Relaxed surfaces of LiSnCuMgS4 (I-4)

Miller indices refer to the conventional cell with roughly a = 5.6 Å, c = 10.9 Å. A slab's termination, or an adsorbate's site, needn't be the most stable one. Unless it was free, the lattice is the bulk crystal's, which may come from another functional.

A (101) slab (3 Cu, 3 Li, 3 Mg, 12 S and 3 Sn atoms), relaxed in r2SCAN with the first 10 atoms held:
24
Lattice="5.5741 0 0 -2.787 6.1712 0 0 0 28.6811" pbc="T T F"
S 1.329 5.525 11.575
Li 2.787 3.654 12.133
S 1.443 1.731 12.794
Cu 0 6.11 13.377
S -1.329 4.312 13.972
Sn 0 2.395 14.62
S 4.131 0.531 15.165
Mg 2.787 4.851 15.863
S 1.329 3.008 16.548
Li 2.787 1.137 17.107
Li 2.888 5.645 7.527
S 1.174 4.143 7.634
Cu 2.405 2.721 8.84
S 1.463 0.651 8.967
Sn 0.054 4.896 9.637
S 4.139 3.04 10.176
Mg 0.014 1.189 10.934
S -1.366 5.416 17.728
Cu 0.031 3.66 18.378
S 4.277 1.81 18.865
Sn 2.796 6.044 19.647
S 1.288 4.26 20.177
Mg 2.504 2.222 20.447
S 1.292 0.499 21.507

A (100) slab (4 Cu, 4 Li, 4 Mg, 16 S and 4 Sn atoms), relaxed in r2SCAN:
32
Lattice="5.5741 0 0 0 11.0121 0 0 0 25.568" pbc="T T F"
S 1.594 1.45 7.112
S 4.079 9.282 7.189
Sn 2.87 10.908 8.35
Li 2.656 5.815 8.74
Cu 5.295 8.779 8.938
Mg 0.424 2.234 8.973
S 4.327 6.956 9.932
S 4.074 1.323 10.036
S 1.449 4.196 10.005
S 1.416 9.703 9.988
Cu 2.747 2.734 11.283
Mg 2.796 8.285 11.366
Li 5.524 10.973 11.424
Sn 5.556 5.51 11.459
S 1.427 1.438 12.718
S 4.108 4.017 12.675
S 1.36 6.944 12.85
S 4.253 9.523 12.893
Sn 2.805 0.004 14.109
Li 2.837 5.467 14.145
Mg 5.565 2.779 14.202
Cu 0.04 8.24 14.285
S 4.287 6.83 15.532
S 4.034 1.45 15.636
S 1.371 4.197 15.581
S 1.338 9.702 15.563
Cu 3.066 3.273 16.63
Mg 2.363 7.74 16.595
Li 0.131 0.309 16.828
Sn 5.491 5.402 17.218
S 4.282 3.776 18.379
S 1.193 6.956 18.456

A (101) slab (6 Cu, 6 Li, 6 Mg, 24 S and 6 Sn atoms), relaxed in r2SCAN with the first 22 atoms held:
48
Lattice="6.7714 0 0 -2.1829 10.1601 0 0 0 29.2398" pbc="T T F"
S 0.011 1.595 11.575
S 2.306 6.675 11.575
Li 4.477 1.036 12.133
Li 0 6.116 12.133
S 3.278 3.052 12.794
S -1.2 8.132 12.794
Cu 1.091 2.565 13.377
Cu 3.386 7.645 13.377
S -0.001 4.517 13.972
S 2.294 9.597 13.972
Sn 4.477 4.094 14.62
Sn 0 9.174 14.62
S 1.078 1.097 15.165
S 3.372 6.177 15.165
Mg 5.569 0.543 15.863
Mg 1.091 5.623 15.863
S 4.489 2.631 16.548
S 0.011 7.711 16.548
Li 2.183 2.072 17.107
Li 4.477 7.152 17.107
S 0.983 4.088 17.767
S 3.278 9.168 17.767
Li 6.455 0.061 7.441
S 1.103 7.192 7.709
S 5.539 2.144 7.779
S 2.279 3.52 8.896
Cu -0.709 6.821 8.899
Cu 3.665 1.792 8.967
S 4.563 8.513 9
Sn 0.021 3.053 9.584
Sn 2.207 8.071 9.565
S 3.356 0.023 10.278
S 5.651 5.107 10.269
Mg 3.327 4.587 10.806
Mg -1.129 9.682 10.861
Cu 1.105 8.712 18.287
Cu 5.585 3.5 18.378
S 4.46 5.506 18.885
S 2.2 0.466 18.994
Sn 6.621 0.141 19.587
Sn 2.156 5.113 19.599
S 1.108 7.249 20.147
S 5.671 2.217 20.307
Mg 3.298 2.067 20.399
Mg -1.248 6.994 20.374
S 2.254 3.832 21.578
S 4.585 8.827 21.562
Li 2.427 8.108 21.809

A (121) slab (5 Cu, 5 Li, 5 Mg, 20 S and 5 Sn atoms), relaxed in r2SCAN with the first 15 atoms held:
40
Lattice="6.7714 0 0 0.1113 10.3914 0 0 0 26.2353" pbc="T T F"
S 4.6 5.218 10.95
Li 2.294 4.46 11.174
S 3.483 8.994 11.434
Mg 1.203 8.173 11.781
S 2.294 2.176 12.023
Sn 6.771 1.495 12.389
S 1.095 5.914 12.719
Cu 5.68 5.208 12.997
S 0.123 9.679 13.382
Li 4.588 8.921 13.605
S 5.666 3.063 13.865
Mg 3.386 2.243 14.213
S 4.588 6.636 14.454
Sn 2.294 5.955 14.821
S 3.389 10.375 15.15
S 4.614 3.459 7.188
S 3.433 7.426 7.785
Sn 2.658 2.728 8.169
S 2.29 0.439 8.371
Cu 1.578 6.661 8.699
Li 0.122 10.35 8.862
S 1.201 4.473 8.999
Mg 5.68 3.742 9.325
S 0.091 8.062 9.603
Sn 4.502 7.41 9.846
S 5.542 1.467 10.311
Cu 3.306 0.724 10.396
Cu 1.208 9.712 15.417
Li 6.663 3.055 15.85
S 2.485 3.75 15.961
S 1.1 7.526 16.237
Mg 5.656 6.559 16.742
S 0.068 0.751 16.923
Sn 4.503 0.136 17.256
Cu 4.168 3.41 17.545
S 6.146 4.365 17.778
Mg 1.217 2.659 18.015
Li 2.323 8.222 18.071
S 4.635 8.32 18.239
S 3.362 1.691 18.782

A (123) slab (5 Cu, 5 Li, 5 Mg, 20 S and 5 Sn atoms), relaxed in r2SCAN with the first 16 atoms held:
40
Lattice="6.7714 0 0 -2.2942 12.2511 0 0 0 24.4571" pbc="T T F"
Mg 5.569 3.579 10.253
S -0.111 5.76 10.459
Li 2.183 1.677 10.769
S 3.288 3.822 11.11
Cu 3.274 12.026 11.284
S -0.123 1.804 11.549
Sn -0.111 10.124 11.8
S 1.088 12.214 12.02
Mg 3.274 8.222 12.316
S 4.367 10.403 12.521
Li -0.111 6.32 12.831
S 0.994 8.465 13.173
Cu 3.274 4.417 13.347
S 4.354 6.447 13.611
Sn -0.111 2.515 13.862
S 1.088 4.606 14.082
Sn 4.472 0.894 7.187
S 2.305 4.807 7.383
Cu 1.03 3.081 7.765
S 5.604 3.031 7.889
S 2.131 1.212 8.326
Mg -1.391 11.503 8.776
Li 2.133 9.397 8.908
S 3.055 11.533 9.007
S -0.203 9.476 9.429
Sn 2.192 5.428 9.658
Cu -1.264 7.52 9.807
S 3.298 7.606 9.929
Mg 3.229 0.488 14.442
S 4.331 2.729 14.504
Li 4.398 11.035 15.055
S 0.993 0.989 15.311
Cu 0.938 9.252 15.41
S 2.112 11.069 15.638
Sn 4.285 7.259 15.936
Mg 0.634 5.792 16.129
S -1.184 9.218 16.175
Li 4.526 3.491 16.668
S 2.054 7.57 16.748
S 5.354 5.538 17.297
